Relaxed structures: Pm-3m CsCl(110) on Fd-3m MgAl2O4(110)

2 cells of CsCl(110) on 1 of MgAl2O4(110), with [1-10] along [1-10]; the film is strained by −1.5% and −1.5% in the plane and +1.1% along its normal. The learned potential PET-MAD placed the film on the substrate, for up to three pairs of terminations. DFT then relaxed up to 6 Å on each side of the interface, with the rest of the substrate held and the rest of the film rigid, and the same atoms of each slab alone.

The interface (28 Al, 14 Cl, 14 Cs, 14 Mg and 56 O atoms), relaxed in r2SCAN+rVV10:
126
Lattice="5.7005 0 0 0 8.0617 0 0 0 53.76" pbc="T T F"
O 3.697 4.549 6.942
O 2.929 1.198 7.148
Al 3.006 3.001 7.275
Mg 2.95 5.984 8.141
O 1.476 2.97 8.205
Mg 5.477 4.125 8.194
Al 1.571 0.89 8.422
O 1.402 7.169 8.35
O 4.378 7.204 8.458
Al 4.166 0.88 8.563
O 4.21 2.736 8.607
O 0.067 0.906 9.482
Al 0.059 6.991 9.634
O 2.78 1.151 9.764
Al 2.868 3.035 9.909
O 2.862 4.902 9.89
O 0.004 5.119 9.862
Mg 0.008 1.99 11.146
O 1.563 3.14 11.204
Al 1.419 5.048 11.17
Al 4.286 5.063 11.184
O 1.259 6.923 11.175
O 4.456 6.942 11.195
Mg 2.849 7.974 11.249
O 4.139 3.13 11.255
O 2.85 4.93 12.457
O 0 5.147 12.457
Al 2.85 3.023 12.611
Al 0 7.054 12.611
O 0 0.899 12.764
O 2.85 1.116 12.764
Al 1.425 1.008 14.036
Al 4.275 1.008 14.036
O 1.578 2.915 14.036
O 4.122 2.915 14.036
Mg 0 4.031 14.036
Mg 2.85 6.046 14.036
O 1.272 7.162 14.036
O 4.429 7.162 14.036
O 0 0.899 15.308
O 2.85 1.116 15.308
Al 2.85 3.023 15.461
Al 0 7.054 15.461
O 2.85 4.93 15.614
O 0 5.147 15.614
Mg 2.85 0 16.886
Mg 0 2.015 16.886
O 1.578 3.131 16.886
O 4.122 3.131 16.886
Al 1.425 5.039 16.886
Al 4.275 5.039 16.886
O 1.272 6.946 16.886
O 4.429 6.946 16.886
O 2.85 4.93 18.158
O 0 5.147 18.158
Al 2.85 3.023 18.311
Al 0 7.054 18.311
O 0 0.899 18.465
O 2.85 1.116 18.465
Al 1.425 1.008 19.736
Al 4.275 1.008 19.736
O 1.578 2.915 19.736
O 4.122 2.915 19.736
Mg 0 4.031 19.736
Mg 2.85 6.046 19.736
O 1.272 7.162 19.736
O 4.429 7.162 19.736
O 0 0.899 21.008
O 2.85 1.116 21.008
Al 2.85 3.023 21.162
Al 0 7.054 21.162
O 2.85 4.93 21.315
O 0 5.147 21.315
O 4.129 3.132 22.541
Mg 2.85 7.966 22.504
Mg 0.005 1.999 22.62
O 1.565 3.142 22.574
Al 1.424 5.043 22.601
Al 4.284 5.053 22.592
O 1.26 6.92 22.595
O 4.46 6.94 22.591
Al 2.847 3.038 23.916
O 2.866 4.913 23.887
O 0.006 5.112 23.904
O 2.797 1.129 23.987
Al 0.066 6.982 24.139
O 0.08 0.902 24.275
Al 4.172 0.884 25.183
O 4.188 2.716 25.21
Al 1.598 0.868 25.326
O 1.414 7.151 25.411
O 4.415 7.212 25.355
O 1.523 2.957 25.501
Mg 5.489 4.076 25.534
Mg 2.976 5.983 25.621
O 2.954 1.143 26.602
Al 2.951 2.997 26.622
O 3.799 4.557 26.786
Cl 1.961 2.993 28.799
Cs 4.783 0.691 29.016
Cs 4.822 5.003 29.388
Cl 1.952 6.914 29.44
Cs 1.954 0.863 32.147
Cl 4.809 2.838 32.062
Cs 1.961 4.9 32.186
Cl 4.804 6.935 32.25
Cs 4.809 0.862 35.085
Cl 1.958 2.878 35.085
Cs 4.809 4.893 35.085
Cl 1.958 6.909 35.085
Cs 1.958 0.862 38.011
Cl 4.809 2.878 38.011
Cs 1.958 4.893 38.011
Cl 4.809 6.909 38.011
Cs 4.809 0.862 40.937
Cl 1.958 2.878 40.937
Cs 4.809 4.893 40.937
Cl 1.958 6.909 40.937
Cs 1.966 0.868 43.879
Cl 4.81 2.877 43.897
Cs 1.966 4.898 43.879
Cl 4.81 6.908 43.897
Cs 4.805 0.863 46.798
Cl 1.95 2.878 46.777
Cs 4.805 4.894 46.798
Cl 1.95 6.909 46.777

The strained slab of Pm-3m CsCl(110) alone (14 Cl and 14 Cs atoms), relaxed in r2SCAN+rVV10:
28
Lattice="5.7005 0 0 0 8.0617 0 0 0 30.72" pbc="T T F"
Cs 4.809 0.862 6.576
Cl 1.951 2.873 6.587
Cs 4.807 4.893 6.565
Cl 1.952 6.904 6.596
Cs 1.964 0.847 9.493
Cl 4.813 2.857 9.469
Cs 1.963 4.875 9.493
Cl 4.812 6.886 9.485
Cs 4.818 0.853 12.442
Cl 1.968 2.868 12.442
Cs 4.818 4.884 12.442
Cl 1.968 6.899 12.442
Cs 1.968 0.853 15.368
Cl 4.818 2.868 15.368
Cs 1.968 4.884 15.368
Cl 4.818 6.899 15.368
Cs 4.818 0.853 18.294
Cl 1.968 2.868 18.294
Cs 4.818 4.884 18.294
Cl 1.968 6.899 18.294
Cs 1.976 0.858 21.236
Cs 1.976 4.889 21.236
Cl 4.82 2.868 21.254
Cl 4.82 6.899 21.254
Cl 1.96 2.869 24.133
Cl 1.96 6.899 24.133
Cs 4.815 0.854 24.155
Cs 4.815 4.885 24.155
